Relaxed structures: P-3m1 Sc2C(0001) on P21/c As2Se3(010)

11 cells of Sc2C(0001) on 2 of As2Se3(010), with [14-50] along [100]; the film is strained by +2.4% and −3.0% in the plane and +0.4% along its normal. The learned potential PET-MAD placed the film on the substrate, for up to three pairs of terminations. DFT then relaxed up to 6 Å on each side of the interface, with the rest of the substrate held and the rest of the film rigid, and the same atoms of each slab alone.

The strained slab of P-3m1 Sc2C(0001) alone (33 C and 66 Sc atoms), relaxed in r2SCAN+rVV10:
99
Lattice="8.6126 0 0 -0.1093 12.1222 0 0 0 26.88" pbc="T T F"
Sc 8.22 0.541 6.792
Sc 2.729 1.643 6.792
Sc 5.851 2.745 6.792
Sc 0.36 3.847 6.792
Sc 3.482 4.949 6.792
Sc 6.604 6.051 6.792
Sc 1.113 7.153 6.792
Sc 4.235 8.255 6.792
Sc 7.357 9.357 6.792
Sc 1.866 10.459 6.792
Sc 4.988 11.561 6.792
C 1.452 0.179 7.888
C 4.574 1.282 7.888
C 7.695 2.384 7.888
C 2.205 3.486 7.888
C 5.327 4.588 7.888
C 8.449 5.69 7.888
C 2.958 6.792 7.888
C 6.08 7.894 7.888
C 0.589 8.996 7.888
C 3.711 10.098 7.888
C 6.833 11.2 7.888
Sc 6.398 0.911 9.222
Sc 0.907 2.013 9.221
Sc 4.029 3.115 9.221
Sc 7.151 4.217 9.221
Sc 1.66 5.319 9.222
Sc 4.782 6.421 9.222
Sc 7.904 7.523 9.222
Sc 2.413 8.625 9.222
Sc 5.535 9.727 9.222
Sc 0.044 10.829 9.222
Sc 3.166 11.931 9.222
Sc 1.164 0.2 12.203
Sc 4.286 1.302 12.203
Sc 7.408 2.404 12.203
Sc 1.917 3.506 12.203
Sc 5.039 4.608 12.203
Sc 8.161 5.71 12.203
Sc 2.67 6.812 12.203
Sc 5.792 7.915 12.203
Sc 0.302 9.017 12.203
Sc 3.424 10.118 12.203
Sc 6.545 11.22 12.203
C 6.125 0.932 13.441
C 0.634 2.034 13.441
C 3.756 3.136 13.441
C 6.878 4.238 13.441
C 1.387 5.34 13.441
C 4.509 6.442 13.441
C 7.631 7.544 13.441
C 2.14 8.646 13.441
C 5.262 9.748 13.441
C 8.384 10.85 13.441
C 2.894 11.952 13.441
Sc 7.962 0.56 14.678
Sc 2.471 1.662 14.678
Sc 5.593 2.764 14.678
Sc 0.103 3.866 14.678
Sc 3.224 4.968 14.678
Sc 6.346 6.07 14.678
Sc 0.856 7.172 14.678
Sc 3.978 8.274 14.678
Sc 7.1 9.376 14.678
Sc 1.609 10.478 14.678
Sc 4.731 11.58 14.678
Sc 5.714 0.992 17.624
Sc 0.223 2.094 17.624
Sc 3.345 3.196 17.624
Sc 6.467 4.298 17.624
Sc 0.976 5.4 17.624
Sc 4.098 6.502 17.624
Sc 7.22 7.604 17.624
Sc 1.729 8.706 17.624
Sc 4.851 9.808 17.624
Sc 7.973 10.91 17.624
Sc 2.482 12.012 17.624
C 7.548 0.619 18.895
C 2.058 1.721 18.895
C 5.18 2.823 18.895
C 8.302 3.925 18.895
C 2.811 5.027 18.895
C 5.933 6.129 18.895
C 0.442 7.231 18.895
C 3.564 8.333 18.895
C 6.686 9.435 18.895
C 1.195 10.537 18.895
C 4.317 11.639 18.895
Sc 0.779 0.251 20.067
Sc 3.901 1.353 20.067
Sc 7.023 2.455 20.067
Sc 1.532 3.557 20.067
Sc 4.654 4.659 20.067
Sc 7.776 5.761 20.067
Sc 2.285 6.863 20.067
Sc 5.407 7.965 20.067
Sc 8.529 9.067 20.067
Sc 3.038 10.169 20.067
Sc 6.16 11.271 20.067
